Relaxed structures from a DFT study of one Cr atom on free-standing monolayer 1H-MoS2 with two S vacancies, one in each face and as close as they can be

They can include metastable forms and reference structures, such as a clean host or a free molecule. Learned potentials proposed many of the starting structures, and made any amorphous part.

A slab (CrMo27S52, net moment 2 μB), relaxed in r2SCAN+rVV10:
80
Lattice="14.2758 8.2421 0 -14.2758 8.2421 0 0 0 17" pbc="T T F"
S -1.555 2.72 6.64
S -11.155 8.248 6.649
S 11.132 8.245 6.628
S 1.542 2.67 6.667
S -4.759 2.767 6.665
S 4.749 2.759 6.678
S -9.525 5.517 6.678
S -6.342 5.519 6.678
S -3.164 5.499 6.677
S 0.002 5.49 6.68
S 3.158 5.479 6.685
S 6.339 5.511 6.681
S 9.531 5.519 6.677
S -7.937 8.264 6.677
S -4.747 8.269 6.686
S -1.58 8.266 6.688
S 1.582 8.26 6.689
S 4.745 8.256 6.686
S 7.93 8.26 6.671
S -6.338 11.011 6.683
S -3.143 11.042 6.689
S 0.002 11.035 6.691
S 3.15 11.031 6.687
S 6.336 11.007 6.679
S -1.513 13.866 6.685
S 1.534 13.851 6.68
Mo 12.736 9.107 8.142
Mo -0.004 3.625 8.217
Mo 3.15 3.632 8.233
Mo -6.344 3.681 8.228
Mo -3.163 3.65 8.218
Mo 6.341 3.678 8.236
Mo -11.123 6.449 8.23
Mo -7.935 6.433 8.232
Mo -4.748 6.425 8.235
Mo -1.581 6.416 8.234
Mo 1.58 6.411 8.238
Mo 4.746 6.415 8.238
Mo 7.937 6.432 8.23
Mo 11.133 6.459 8.22
Mo -12.761 9.046 8.194
Mo -9.538 9.172 8.227
Mo -6.346 9.177 8.237
Mo -3.16 9.195 8.241
Mo 0.001 9.188 8.244
Mo 3.163 9.187 8.241
Mo 6.344 9.173 8.234
Mo 9.533 9.178 8.213
Mo -4.747 11.937 8.237
Mo 4.75 11.932 8.235
Mo -1.556 11.979 8.243
Mo 1.567 11.969 8.243
Mo 0.039 14.868 8.242
S -1.546 2.635 9.759
S 1.526 2.618 9.775
S -4.752 2.757 9.773
S 4.747 2.753 9.785
S -9.526 5.522 9.786
S -6.343 5.514 9.785
S -3.162 5.483 9.783
S -0.002 5.471 9.778
S 3.156 5.474 9.789
S 6.346 5.513 9.788
S 9.538 5.532 9.78
S -11.183 8.262 9.784
S -7.946 8.264 9.787
S -4.751 8.264 9.789
S -1.583 8.258 9.793
S 1.583 8.255 9.794
S 4.752 8.257 9.789
S 7.949 8.266 9.781
S 11.196 8.282 9.76
S -6.34 11.012 9.79
S -3.149 11.043 9.792
S 0.002 11.035 9.796
S 3.156 11.033 9.793
S 6.343 11.008 9.786
S -1.513 13.885 9.786
S 1.539 13.861 9.796
Cr -0.122 0.31 10.372

A slab (CrMo27S52, net moment 6 μB), relaxed in r2SCAN+rVV10:
80
Lattice="14.2758 8.2421 0 -14.2758 8.2421 0 0 0 17" pbc="T T F"
S -1.57 2.732 6.628
S 11.125 8.235 6.628
S 1.522 2.639 6.68
S 4.729 2.742 6.689
S -4.773 2.755 6.665
S -9.537 5.505 6.682
S -6.358 5.509 6.681
S -3.181 5.497 6.675
S -0.009 5.482 6.681
S 3.145 5.46 6.691
S 6.329 5.495 6.688
S 9.523 5.508 6.681
S -11.197 8.241 6.671
S 1.572 8.244 6.69
S 4.738 8.238 6.689
S 7.924 8.247 6.675
S -7.962 8.254 6.686
S -4.766 8.261 6.69
S -1.595 8.255 6.688
S -6.355 10.999 6.69
S -3.157 11.029 6.691
S -0.011 11.016 6.689
S 3.146 11.009 6.686
S 6.325 10.992 6.681
S -1.526 13.845 6.68
S 1.54 13.817 6.671
Mo -1.542 0.89 8.127
Mo -3.177 3.648 8.214
Mo -0.019 3.619 8.219
Mo 3.131 3.615 8.242
Mo -6.356 3.669 8.23
Mo 6.326 3.663 8.244
Mo -11.137 6.429 8.236
Mo -7.95 6.42 8.238
Mo -4.764 6.416 8.237
Mo -1.596 6.406 8.234
Mo 1.569 6.399 8.24
Mo 4.735 6.398 8.243
Mo 7.929 6.419 8.234
Mo 11.131 6.448 8.218
Mo -12.812 9.022 8.227
Mo -9.564 9.159 8.24
Mo -6.364 9.166 8.243
Mo -3.174 9.183 8.243
Mo -0.011 9.173 8.244
Mo 3.154 9.169 8.242
Mo 6.336 9.158 8.237
Mo 9.528 9.169 8.214
Mo -4.758 11.925 8.24
Mo 1.562 11.944 8.24
Mo 4.74 11.916 8.238
Mo -1.566 11.963 8.242
Mo 0.056 14.825 8.227
S -1.565 2.639 9.754
S 1.504 2.611 9.784
S -4.761 2.748 9.772
S 4.729 2.74 9.795
S -9.538 5.506 9.791
S -6.356 5.502 9.788
S -3.177 5.476 9.783
S -0.016 5.464 9.781
S 3.143 5.461 9.794
S 6.336 5.5 9.794
S 9.535 5.523 9.781
S -11.21 8.241 9.797
S -1.596 8.246 9.794
S 1.572 8.242 9.796
S 4.744 8.241 9.792
S -7.965 8.251 9.794
S -4.766 8.254 9.792
S 7.945 8.254 9.783
S 11.208 8.277 9.754
S -6.352 11.001 9.796
S -3.159 11.031 9.794
S -0.009 11.018 9.795
S 3.147 11.013 9.794
S 6.332 10.994 9.788
S 1.533 13.828 9.797
S -1.51 13.875 9.783
Cr -0.269 0.155 10.372

A slab (CrMo27S52), relaxed in r2SCAN+rVV10:
80
Lattice="14.2758 8.2421 0 -14.2758 8.2421 0 0 0 17" pbc="T T F"
S 1.504 2.683 6.887
S 4.723 2.745 6.911
S -4.781 2.784 6.941
S -1.618 2.76 6.928
S -6.359 5.515 6.921
S -3.195 5.532 6.916
S -0.02 5.497 6.925
S 3.145 5.474 6.916
S 6.335 5.507 6.914
S 9.531 5.534 6.913
S -11.19 8.225 6.876
S 1.577 8.245 6.929
S 4.744 8.238 6.929
S -7.968 8.259 6.909
S -4.776 8.277 6.91
S -1.593 8.264 6.918
S 7.924 8.268 6.927
S 11.127 8.299 6.924
S -6.355 11.016 6.905
S -3.15 11.034 6.907
S 0.018 11.003 6.941
S 3.167 10.983 6.943
S 6.332 10.995 6.932
S 1.594 13.712 6.934
S 4.757 13.732 6.923
S -1.511 13.873 6.871
Mo 13.674 8.14 7.08
Mo -12.802 9.052 8.381
Mo 3.125 3.626 8.461
Mo -6.365 3.686 8.487
Mo -3.201 3.727 8.493
Mo -0.017 3.655 8.476
Mo 6.324 3.671 8.461
Mo -7.944 6.431 8.47
Mo -4.776 6.45 8.473
Mo -1.608 6.432 8.475
Mo 1.569 6.406 8.475
Mo 4.74 6.398 8.474
Mo 7.932 6.43 8.47
Mo 11.134 6.449 8.465
Mo -9.575 9.157 8.46
Mo -6.371 9.185 8.46
Mo -3.181 9.194 8.462
Mo -0.009 9.168 8.484
Mo 3.166 9.15 8.492
Mo 6.331 9.16 8.486
Mo 9.503 9.188 8.496
Mo -4.752 11.938 8.455
Mo -1.56 11.95 8.468
Mo 1.599 11.891 8.522
Mo 4.754 11.905 8.491
Mo 0.122 14.611 8.523
Mo 3.162 14.643 8.475
Cr -1.879 1.158 8.567
S 1.509 2.633 9.992
S 4.721 2.739 10.011
S -4.78 2.783 10.047
S -9.513 5.511 10.031
S -6.36 5.53 10.032
S -0.016 5.497 10.023
S 3.146 5.46 10.023
S 6.338 5.495 10.022
S 9.536 5.521 10.01
S -3.199 5.551 10.044
S -11.222 8.229 10.007
S 1.571 8.234 10.04
S 4.749 8.223 10.04
S -7.972 8.27 10.016
S -4.779 8.289 10.019
S -1.609 8.265 10.029
S 7.921 8.253 10.042
S -6.352 11.017 10.011
S -3.16 11.032 10.012
S -0.018 11 10.046
S 6.336 10.993 10.046
S -1.552 13.804 10.038
S -1.611 2.813 10.084
S 11.103 8.248 10.074
S 3.186 10.971 10.062
S 1.67 13.743 10.129

A slab (CrMo27S52), relaxed in r2SCAN+rVV10:
80
Lattice="14.2758 8.2421 0 -14.2758 8.2421 0 0 0 17" pbc="T T F"
S -1.61 2.813 6.915
S 11.102 8.247 6.925
S 3.186 10.972 6.938
S 1.669 13.744 6.871
S 1.51 2.635 7.008
S 4.721 2.739 6.989
S -4.78 2.783 6.953
S -9.513 5.512 6.969
S -6.361 5.53 6.968
S -0.015 5.498 6.976
S 3.146 5.46 6.977
S 6.338 5.495 6.979
S 9.536 5.521 6.991
S -3.199 5.551 6.956
S -11.222 8.229 6.993
S 1.571 8.235 6.96
S 4.749 8.223 6.96
S -7.972 8.27 6.984
S -4.78 8.289 6.981
S -1.609 8.266 6.97
S 7.92 8.253 6.958
S -6.352 11.017 6.989
S -3.16 11.032 6.988
S -0.018 11.001 6.954
S 6.336 10.994 6.954
S -1.553 13.805 6.962
Cr -1.88 1.158 8.432
Mo 3.126 3.627 8.538
Mo -6.365 3.686 8.513
Mo -3.201 3.727 8.507
Mo -0.016 3.658 8.523
Mo 6.324 3.671 8.54
Mo -7.944 6.431 8.53
Mo -4.776 6.45 8.527
Mo -1.608 6.433 8.524
Mo 1.569 6.407 8.525
Mo 4.74 6.399 8.526
Mo 7.931 6.43 8.53
Mo 11.133 6.449 8.536
Mo -9.575 9.157 8.54
Mo -6.371 9.185 8.54
Mo -3.181 9.194 8.538
Mo -0.009 9.169 8.516
Mo 3.166 9.151 8.508
Mo 6.331 9.161 8.514
Mo 9.502 9.188 8.504
Mo -4.752 11.938 8.545
Mo 1.599 11.892 8.477
Mo 4.754 11.905 8.509
Mo -1.56 11.95 8.532
Mo 0.121 14.611 8.477
Mo 3.162 14.644 8.525
Mo -12.802 9.053 8.619
Mo 13.675 8.142 9.92
S 1.503 2.684 10.113
S 4.723 2.745 10.09
S -4.78 2.784 10.059
S -1.617 2.76 10.071
S -6.359 5.515 10.079
S -3.195 5.532 10.084
S -0.02 5.498 10.074
S 3.145 5.474 10.084
S 6.335 5.508 10.086
S 9.53 5.534 10.087
S -11.19 8.225 10.124
S 1.577 8.246 10.071
S 4.744 8.239 10.071
S -7.968 8.259 10.092
S -4.776 8.277 10.09
S -1.592 8.264 10.082
S 7.924 8.268 10.073
S 11.126 8.299 10.077
S -6.355 11.016 10.096
S -3.15 11.034 10.094
S 0.018 11.004 10.059
S 3.167 10.984 10.056
S 6.332 10.995 10.069
S 1.594 13.713 10.066
S 4.756 13.732 10.077
S -1.511 13.872 10.129

A slab (CrMo27S52, net moment 2 μB), relaxed in r2SCAN+rVV10:
80
Lattice="14.2758 8.2421 0 -14.2758 8.2421 0 0 0 17" pbc="T T F"
S -11.139 8.229 6.635
S 11.135 8.229 6.633
S -4.757 2.748 6.669
S -1.551 2.68 6.65
S 1.548 2.676 6.653
S 4.753 2.748 6.67
S -9.528 5.502 6.676
S -6.341 5.499 6.678
S -3.162 5.473 6.679
S -0.001 5.473 6.679
S 3.159 5.472 6.68
S 6.338 5.499 6.678
S 9.526 5.502 6.676
S -7.932 8.246 6.671
S -4.745 8.248 6.685
S -1.581 8.247 6.688
S 1.579 8.247 6.688
S 4.743 8.247 6.685
S 7.929 8.246 6.671
S -6.337 10.994 6.68
S -3.146 11.023 6.687
S -0.001 11.021 6.691
S 3.144 11.022 6.687
S 6.335 10.993 6.679
S -1.521 13.847 6.683
S 1.52 13.846 6.683
Mo -3.159 3.625 8.223
Mo -0.002 3.607 8.215
Mo 3.155 3.624 8.224
Mo -6.345 3.664 8.23
Mo 6.342 3.663 8.23
Mo -11.127 6.439 8.224
Mo -7.936 6.417 8.229
Mo -4.748 6.404 8.235
Mo -1.582 6.397 8.235
Mo 1.579 6.397 8.235
Mo 4.745 6.403 8.235
Mo 7.934 6.417 8.229
Mo 11.125 6.44 8.223
Mo -12.743 9.054 8.165
Mo 12.738 9.059 8.161
Mo -9.533 9.159 8.217
Mo -6.345 9.16 8.233
Mo -3.161 9.176 8.24
Mo -0.001 9.173 8.244
Mo 3.159 9.176 8.24
Mo 6.342 9.159 8.233
Mo 9.53 9.16 8.216
Mo -4.749 11.919 8.235
Mo 4.747 11.919 8.235
Mo -1.562 11.961 8.243
Mo 1.56 11.96 8.243
Mo 0.002 14.861 8.245
S -1.539 2.607 9.764
S 1.534 2.605 9.765
S -9.532 5.511 9.782
S -6.345 5.497 9.785
S -3.16 5.462 9.784
S -0.001 5.453 9.777
S 3.157 5.461 9.785
S 6.343 5.497 9.785
S 9.531 5.512 9.781
S -7.947 8.249 9.782
S -4.751 8.245 9.788
S -1.584 8.24 9.793
S 1.581 8.24 9.793
S 4.749 8.245 9.788
S 7.945 8.249 9.782
S -11.184 8.256 9.77
S 11.183 8.257 9.767
S -9.526 10.981 9.777
S -6.342 10.995 9.786
S -3.153 11.024 9.792
S -0.001 11.021 9.796
S 3.151 11.023 9.792
S 6.339 10.994 9.786
S 9.524 10.981 9.776
S -1.527 13.863 9.79
S 1.527 13.86 9.791
Cr -0.011 0.333 10.367

A slab (CrMo27S52, net moment 2 μB), relaxed in r2SCAN+rVV10:
80
Lattice="14.2758 8.2421 0 -14.2758 8.2421 0 0 0 17" pbc="T T F"
S -1.553 2.726 6.634
S -1.541 13.806 6.65
S 1.586 13.776 6.632
S 1.529 2.64 6.68
S -4.751 2.747 6.668
S 4.737 2.735 6.688
S -9.524 5.503 6.673
S -6.347 5.503 6.677
S -3.17 5.496 6.669
S 0.004 5.486 6.673
S 3.163 5.459 6.684
S 6.349 5.491 6.685
S 9.542 5.51 6.678
S -11.227 8.248 6.681
S -1.587 8.248 6.675
S 1.592 8.237 6.677
S 4.767 8.231 6.682
S 7.962 8.247 6.678
S 11.189 8.249 6.652
S -7.968 8.253 6.684
S -4.765 8.255 6.682
S -6.347 10.996 6.685
S -3.154 11.014 6.678
S 0.003 10.996 6.667
S 3.174 10.991 6.669
S 6.349 10.987 6.676
Mo 1.409 0.818 8.242
Mo -1.465 0.926 8.165
Mo -0.008 3.634 8.221
Mo 3.142 3.618 8.239
Mo -6.339 3.665 8.228
Mo -3.161 3.653 8.215
Mo 6.337 3.659 8.241
Mo -7.943 6.416 8.232
Mo -4.755 6.414 8.231
Mo -1.585 6.408 8.227
Mo 1.585 6.399 8.232
Mo 4.755 6.395 8.237
Mo 7.951 6.416 8.233
Mo 11.157 6.442 8.214
Mo -9.573 9.156 8.239
Mo -6.362 9.163 8.237
Mo -3.168 9.175 8.233
Mo 0.004 9.163 8.227
Mo 3.177 9.16 8.231
Mo 6.362 9.154 8.233
Mo 9.565 9.167 8.223
Mo -4.745 11.921 8.233
Mo -1.556 11.941 8.222
Mo 1.583 11.921 8.214
Mo 4.756 11.909 8.227
Mo 0.066 14.749 8.161
Mo 3.141 14.661 8.221
S 1.514 2.639 9.788
S -4.742 2.748 9.775
S -1.553 2.676 9.768
S 4.737 2.735 9.793
S -6.346 5.5 9.784
S -3.166 5.483 9.78
S -0.002 5.479 9.779
S 3.159 5.464 9.789
S 6.353 5.496 9.79
S 9.558 5.519 9.776
S -11.237 8.235 9.787
S -7.966 8.247 9.789
S -1.584 8.245 9.783
S 1.589 8.24 9.783
S 4.766 8.237 9.785
S -4.76 8.251 9.785
S 7.972 8.25 9.783
S 11.256 8.273 9.764
S -6.34 10.997 9.79
S -3.146 11.021 9.782
S 0.009 11.004 9.774
S 3.164 11.002 9.78
S 6.348 10.991 9.783
S 4.742 13.745 9.779
S 1.538 13.803 9.766
S -1.484 13.852 9.763
Cr -0.274 16.315 10.368
